Relaxed crystal structures

K2OsO2Cl4 (I4/mmm), relaxed in r2SCAN:
{"group": "I4/mmm", "cell": {"a": 7.046, "c": 8.595}, "sites": [["K", "4d", 0, 0.5, 0.25], ["Os", "2a", 0, 0, 0], ["O", "4e", 0, 0, 0.2017], ["Cl", "8h", 0.241, 0.241, 0]]}
